Relaxed structures from a DFT study of SiBrCl3 adsorbed on Si-terminated Mo3Si(110)

They can include metastable forms and reference structures, such as a clean host or a free molecule. Learned potentials proposed many of the starting structures, and made any amorphous part.

A slab (BrCl3Mo48Si25), relaxed in rev-vdW-DF2 with the first 32 atoms held:
77
Lattice="11.9807 0 0 -3.9936 11.2955 0 0 0 25" pbc="T T F"
Si 5.99 0 6
Si 9.984 1.412 6
Si 1.997 2.824 6
Si 5.99 4.236 6
Si -1.997 5.648 6
Si 1.997 7.06 6
Si 5.99 8.472 6
Si -1.997 9.884 6
Mo 0.499 0.706 6.865
Mo 3.494 0.706 6.865
Mo -0.499 3.53 6.865
Mo 8.486 3.53 6.865
Mo 4.493 6.354 6.865
Mo 7.488 6.354 6.865
Mo 0.499 9.178 6.865
Mo 3.494 9.178 6.865
Mo 7.987 0.706 7.729
Mo 5.99 2.118 7.729
Mo 3.994 3.53 7.729
Mo 1.997 4.942 7.729
Mo 0 6.354 7.729
Mo -1.997 7.766 7.729
Mo 7.987 9.178 7.729
Mo 5.99 10.589 7.729
Mo 1.498 2.118 8.594
Mo 10.483 2.118 8.594
Mo 6.489 4.942 8.594
Mo 9.485 4.942 8.594
Mo 2.496 7.766 8.594
Mo 5.491 7.766 8.594
Mo -1.498 10.589 8.594
Mo 1.498 10.589 8.594
Si 0.007 0.013 9.437
Si 3.986 1.397 9.437
Si 7.992 2.83 9.449
Si -0.009 4.224 9.434
Si 4.004 5.658 9.438
Si 7.978 7.046 9.435
Si 0.009 8.484 9.435
Si 3.981 9.87 9.441
Mo 9.414 0.626 10.31
Mo 6.552 0.793 10.326
Mo 5.443 3.44 10.317
Mo 2.555 3.616 10.317
Mo 1.437 6.269 10.318
Mo -1.438 6.437 10.32
Mo -2.556 9.09 10.316
Mo 6.548 9.261 10.315
Mo 1.994 0.702 11.158
Mo 0.002 2.119 11.154
Mo 9.981 3.532 11.162
Mo 7.99 4.942 11.162
Mo 5.992 6.357 11.158
Mo 3.991 7.762 11.163
Mo 1.995 9.175 11.162
Mo -0.003 10.584 11.158
Mo 4.433 2.039 12.085
Mo 0.451 4.876 12.103
Mo 3.529 5.005 12.108
Mo 8.443 7.699 12.105
Mo -0.452 7.832 12.101
Mo 4.444 10.521 12.104
Mo 7.537 10.647 12.1
Mo 7.548 2.194 12.188
Si 6.027 0.068 12.681
Si 9.96 1.335 12.652
Si 2.037 2.884 12.688
Si 5.923 4.185 12.669
Si -1.954 5.707 12.693
Si 1.95 6.996 12.691
Si 6.039 8.533 12.683
Si -2.042 9.818 12.688
Br 7.625 2.647 15.125
Cl 4.222 10.518 15.679
Cl 10.756 1.361 16.075
Si 8.749 1.093 16.3
Cl 8.243 1.323 18.26

A slab (BrCl3Mo48Si25), relaxed in rev-vdW-DF2 with the first 32 atoms held:
77
Lattice="11.9807 0 0 -3.9936 11.2955 0 0 0 25" pbc="T T F"
Si 5.99 0 6
Si 9.984 1.412 6
Si 1.997 2.824 6
Si 5.99 4.236 6
Si -1.997 5.648 6
Si 1.997 7.06 6
Si 5.99 8.472 6
Si -1.997 9.884 6
Mo 0.499 0.706 6.865
Mo 3.494 0.706 6.865
Mo -0.499 3.53 6.865
Mo 8.486 3.53 6.865
Mo 4.493 6.354 6.865
Mo 7.488 6.354 6.865
Mo 0.499 9.178 6.865
Mo 3.494 9.178 6.865
Mo 7.987 0.706 7.729
Mo 5.99 2.118 7.729
Mo 3.994 3.53 7.729
Mo 1.997 4.942 7.729
Mo 0 6.354 7.729
Mo -1.997 7.766 7.729
Mo 7.987 9.178 7.729
Mo 5.99 10.589 7.729
Mo 1.498 2.118 8.594
Mo 10.483 2.118 8.594
Mo 6.489 4.942 8.594
Mo 9.485 4.942 8.594
Mo 2.496 7.766 8.594
Mo 5.491 7.766 8.594
Mo -1.498 10.589 8.594
Mo 1.498 10.589 8.594
Si 0.008 0.017 9.437
Si 3.987 1.399 9.438
Si 8 2.837 9.437
Si -0.009 4.222 9.435
Si 4.004 5.662 9.435
Si 7.977 7.05 9.438
Si 0.01 8.486 9.435
Si 3.989 9.878 9.447
Mo 9.421 0.617 10.331
Mo 6.558 0.783 10.315
Mo 5.431 3.445 10.318
Mo 2.557 3.616 10.316
Mo 1.438 6.269 10.313
Mo -1.437 6.44 10.316
Mo -2.556 9.093 10.318
Mo 6.539 9.268 10.314
Mo 2.003 0.71 11.16
Mo 0.004 2.122 11.16
Mo 9.987 3.535 11.16
Mo 7.989 4.949 11.16
Mo 5.99 6.355 11.158
Mo 3.994 7.77 11.163
Mo 2.001 9.18 11.163
Mo 0.001 10.59 11.158
Mo 4.447 2.061 12.11
Mo 7.54 2.197 12.085
Mo 0.454 4.877 12.1
Mo 3.539 5.008 12.103
Mo 8.448 7.704 12.11
Mo -0.452 7.83 12.103
Mo 7.545 10.665 12.085
Mo 4.44 10.514 12.192
Si 6.022 0.078 12.672
Si 9.943 1.355 12.687
Si 2.043 2.891 12.689
Si 5.947 4.178 12.687
Si -1.949 5.714 12.689
Si 1.952 6.997 12.676
Si 6.054 8.527 12.672
Si -2.037 9.823 12.687
Br 4.48 10.567 15.225
Cl 4.113 7.136 15.775
Cl 1.38 9.056 15.783
Si 3.348 8.95 16.291
Cl 3.564 9.25 18.294

A slab (BrCl3Mo48Si25), relaxed in rev-vdW-DF2 with the first 32 atoms held:
77
Lattice="11.9807 0 0 -3.9936 11.2955 0 0 0 25" pbc="T T F"
Si 5.99 0 6
Si 9.984 1.412 6
Si 1.997 2.824 6
Si 5.99 4.236 6
Si -1.997 5.648 6
Si 1.997 7.06 6
Si 5.99 8.472 6
Si -1.997 9.884 6
Mo 0.499 0.706 6.865
Mo 3.494 0.706 6.865
Mo -0.499 3.53 6.865
Mo 8.486 3.53 6.865
Mo 4.493 6.354 6.865
Mo 7.488 6.354 6.865
Mo 0.499 9.178 6.865
Mo 3.494 9.178 6.865
Mo 7.987 0.706 7.729
Mo 5.99 2.118 7.729
Mo 3.994 3.53 7.729
Mo 1.997 4.942 7.729
Mo 0 6.354 7.729
Mo -1.997 7.766 7.729
Mo 7.987 9.178 7.729
Mo 5.99 10.589 7.729
Mo 1.498 2.118 8.594
Mo 10.483 2.118 8.594
Mo 6.489 4.942 8.594
Mo 9.485 4.942 8.594
Mo 2.496 7.766 8.594
Mo 5.491 7.766 8.594
Mo -1.498 10.589 8.594
Mo 1.498 10.589 8.594
Si 0.01 0.014 9.436
Si 3.989 1.406 9.447
Si 7.995 2.84 9.437
Si -0.006 4.223 9.438
Si 4.006 5.661 9.437
Si 7.978 7.046 9.435
Si 0.01 8.486 9.436
Si 3.984 9.874 9.438
Mo 9.425 0.621 10.318
Mo 6.54 0.796 10.314
Mo 5.428 3.44 10.331
Mo 2.565 3.607 10.315
Mo 1.438 6.269 10.318
Mo -1.436 6.44 10.316
Mo -2.555 9.093 10.313
Mo 6.55 9.264 10.316
Mo 2.001 0.708 11.163
Mo 0.001 2.118 11.158
Mo 9.99 3.534 11.16
Mo 7.991 4.946 11.16
Mo 5.993 6.359 11.16
Mo 3.996 7.772 11.16
Mo 1.997 9.178 11.158
Mo 0.001 10.594 11.163
Mo 7.545 2.193 12.085
Mo 0.453 4.885 12.109
Mo 3.546 5.021 12.086
Mo 8.441 7.701 12.1
Mo -0.454 7.832 12.103
Mo 4.455 10.527 12.11
Mo 7.535 10.654 12.102
Mo 4.44 2.042 12.192
Si 6.054 0.055 12.671
Si 9.944 1.352 12.687
Si 2.028 2.902 12.672
Si 5.95 4.178 12.687
Si -1.95 5.715 12.689
Si 1.953 7.002 12.688
Si 6.038 8.538 12.689
Si -2.041 9.821 12.677
Br 4.479 2.097 15.226
Cl 1.4 0.548 15.797
Cl 0.163 9.956 15.768
Si 3.373 0.464 16.294
Cl 3.597 0.76 18.296

A slab (BrCl3Mo48Si25), relaxed in rev-vdW-DF2 with the first 32 atoms held:
77
Lattice="11.9807 0 0 -3.9936 11.2955 0 0 0 25" pbc="T T F"
Si 5.99 0 6
Si 9.984 1.412 6
Si 1.997 2.824 6
Si 5.99 4.236 6
Si -1.997 5.648 6
Si 1.997 7.06 6
Si 5.99 8.472 6
Si -1.997 9.884 6
Mo 0.499 0.706 6.865
Mo 3.494 0.706 6.865
Mo -0.499 3.53 6.865
Mo 8.486 3.53 6.865
Mo 4.493 6.354 6.865
Mo 7.488 6.354 6.865
Mo 0.499 9.178 6.865
Mo 3.494 9.178 6.865
Mo 7.987 0.706 7.729
Mo 5.99 2.118 7.729
Mo 3.994 3.53 7.729
Mo 1.997 4.942 7.729
Mo 0 6.354 7.729
Mo -1.997 7.766 7.729
Mo 7.987 9.178 7.729
Mo 5.99 10.589 7.729
Mo 1.498 2.118 8.594
Mo 10.483 2.118 8.594
Mo 6.489 4.942 8.594
Mo 9.485 4.942 8.594
Mo 2.496 7.766 8.594
Mo 5.491 7.766 8.594
Mo -1.498 10.589 8.594
Mo 1.498 10.589 8.594
Si 0.008 0.012 9.437
Si 3.985 1.397 9.437
Si 7.993 2.833 9.446
Si -0.009 4.224 9.435
Si 4.003 5.66 9.438
Si 7.978 7.046 9.436
Si 0.01 8.484 9.437
Si 3.981 9.869 9.441
Mo 9.418 0.623 10.309
Mo 6.552 0.793 10.325
Mo 5.437 3.442 10.315
Mo 2.555 3.615 10.318
Mo 1.437 6.269 10.319
Mo -1.439 6.437 10.32
Mo -2.555 9.09 10.317
Mo 6.549 9.261 10.316
Mo 1.995 0.704 11.16
Mo 0.002 2.118 11.154
Mo 9.982 3.53 11.162
Mo 7.988 4.941 11.164
Mo 5.991 6.356 11.159
Mo 3.992 7.764 11.163
Mo 1.996 9.176 11.164
Mo -0.002 10.587 11.16
Mo 4.439 2.047 12.094
Mo 0.451 4.875 12.104
Mo 3.532 5.007 12.107
Mo 8.442 7.699 12.105
Mo -0.453 7.831 12.104
Mo 4.448 10.526 12.106
Mo 7.537 10.649 12.1
Mo 7.539 2.184 12.156
Si 6.03 0.066 12.687
Si 9.956 1.34 12.656
Si 2.037 2.885 12.689
Si 5.929 4.181 12.673
Si -1.954 5.707 12.692
Si 1.95 6.996 12.691
Si 6.038 8.535 12.686
Si -2.041 9.818 12.688
Cl 7.662 2.618 15.234
Cl 4.311 10.679 15.822
Br 10.922 1.68 16.031
Si 8.777 1.295 16.355
Cl 8.307 1.583 18.314

A slab (BrCl3Mo48Si25), relaxed in rev-vdW-DF2 with the first 32 atoms held:
77
Lattice="11.9807 0 0 -3.9936 11.2955 0 0 0 25" pbc="T T F"
Si 5.99 0 6
Si 9.984 1.412 6
Si 1.997 2.824 6
Si 5.99 4.236 6
Si -1.997 5.648 6
Si 1.997 7.06 6
Si 5.99 8.472 6
Si -1.997 9.884 6
Mo 0.499 0.706 6.865
Mo 3.494 0.706 6.865
Mo -0.499 3.53 6.865
Mo 8.486 3.53 6.865
Mo 4.493 6.354 6.865
Mo 7.488 6.354 6.865
Mo 0.499 9.178 6.865
Mo 3.494 9.178 6.865
Mo 7.987 0.706 7.729
Mo 5.99 2.118 7.729
Mo 3.994 3.53 7.729
Mo 1.997 4.942 7.729
Mo 0 6.354 7.729
Mo -1.997 7.766 7.729
Mo 7.987 9.178 7.729
Mo 5.99 10.589 7.729
Mo 1.498 2.118 8.594
Mo 10.483 2.118 8.594
Mo 6.489 4.942 8.594
Mo 9.485 4.942 8.594
Mo 2.496 7.766 8.594
Mo 5.491 7.766 8.594
Mo -1.498 10.589 8.594
Mo 1.498 10.589 8.594
Si 0.008 0.012 9.436
Si 3.982 1.399 9.437
Si 7.995 2.837 9.437
Si -0.008 4.221 9.442
Si 4 5.658 9.447
Si 7.977 7.046 9.437
Si 0.009 8.483 9.437
Si 3.985 9.87 9.435
Mo 9.425 0.621 10.318
Mo 6.551 0.79 10.317
Mo 5.426 3.451 10.313
Mo 2.558 3.619 10.319
Mo 1.443 6.264 10.313
Mo -1.438 6.437 10.317
Mo -2.558 9.092 10.317
Mo 6.548 9.261 10.32
Mo 1.995 0.702 11.158
Mo -0.002 2.116 11.162
Mo 9.981 3.527 11.162
Mo 7.988 4.942 11.159
Mo 5.989 6.353 11.167
Mo 3.994 7.763 11.165
Mo 1.998 9.181 11.157
Mo -0.001 10.586 11.159
Mo 4.446 2.042 12.089
Mo 7.537 2.174 12.107
Mo 0.451 4.875 12.11
Mo 8.438 7.703 12.105
Mo -0.46 7.834 12.101
Mo 4.446 10.523 12.103
Mo 7.535 10.656 12.102
Mo 3.542 5.013 12.163
Si 6.035 0.06 12.687
Si 9.941 1.347 12.691
Si 2.049 2.883 12.668
Si 5.956 4.154 12.671
Si -1.957 5.713 12.684
Si 1.932 7.008 12.666
Si 6.033 8.534 12.693
Si -2.043 9.821 12.69
Br 3.869 5.513 15.234
Cl 0.473 4.725 15.626
Cl 2.752 2.351 16.187
Si 2.341 4.337 16.355
Cl 2.429 4.897 18.31

A slab (BrCl3Mo48Si25), relaxed in rev-vdW-DF2 with the first 32 atoms held:
77
Lattice="11.9807 0 0 -3.9936 11.2955 0 0 0 25" pbc="T T F"
Si 5.99 0 6
Si 9.984 1.412 6
Si 1.997 2.824 6
Si 5.99 4.236 6
Si -1.997 5.648 6
Si 1.997 7.06 6
Si 5.99 8.472 6
Si -1.997 9.884 6
Mo 0.499 0.706 6.865
Mo 3.494 0.706 6.865
Mo -0.499 3.53 6.865
Mo 8.486 3.53 6.865
Mo 4.493 6.354 6.865
Mo 7.488 6.354 6.865
Mo 0.499 9.178 6.865
Mo 3.494 9.178 6.865
Mo 7.987 0.706 7.729
Mo 5.99 2.118 7.729
Mo 3.994 3.53 7.729
Mo 1.997 4.942 7.729
Mo 0 6.354 7.729
Mo -1.997 7.766 7.729
Mo 7.987 9.178 7.729
Mo 5.99 10.589 7.729
Mo 1.498 2.118 8.594
Mo 10.483 2.118 8.594
Mo 6.489 4.942 8.594
Mo 9.485 4.942 8.594
Mo 2.496 7.766 8.594
Mo 5.491 7.766 8.594
Mo -1.498 10.589 8.594
Mo 1.498 10.589 8.594
Si 0.013 0.008 9.435
Si 3.984 1.4 9.435
Si 7.994 2.833 9.431
Si -0.011 4.24 9.447
Si 3.996 5.662 9.435
Si 7.995 7.052 9.447
Si 3.986 9.871 9.435
Si 0.001 8.473 9.451
Mo 9.422 0.623 10.312
Mo 6.547 0.787 10.316
Mo 5.433 3.443 10.312
Mo 2.537 3.63 10.313
Mo 1.416 6.283 10.316
Mo -2.533 9.077 10.317
Mo 6.571 9.25 10.311
Mo -1.437 6.44 10.35
Mo 2.005 0.708 11.144
Mo 9.98 3.516 11.15
Mo 7.972 4.932 11.147
Mo 5.988 6.356 11.148
Mo 3.995 7.774 11.143
Mo 0.003 2.118 11.152
Mo 1.998 9.184 11.167
Mo 0.004 10.592 11.169
Mo 4.462 2.061 12.11
Mo 7.533 2.182 12.101
Mo 3.557 5.02 12.081
Mo 4.451 10.541 12.11
Mo 7.541 10.675 12.078
Mo 0.43 4.776 12.179
Mo 8.346 7.637 12.182
Mo -0.408 7.891 12.214
Si 6.037 0.064 12.693
Si 9.944 1.352 12.687
Si 2.08 2.863 12.671
Si 5.946 4.178 12.688
Si 9.966 5.643 12.69
Si 1.982 6.968 12.656
Si 5.999 8.562 12.671
Si -2.08 9.829 12.661
Cl 0.25 4.625 14.713
Br 8.188 7.389 14.832
Cl -0.383 7.866 14.873
Si -1.577 6.041 14.983
Cl -1.833 5.6 16.999
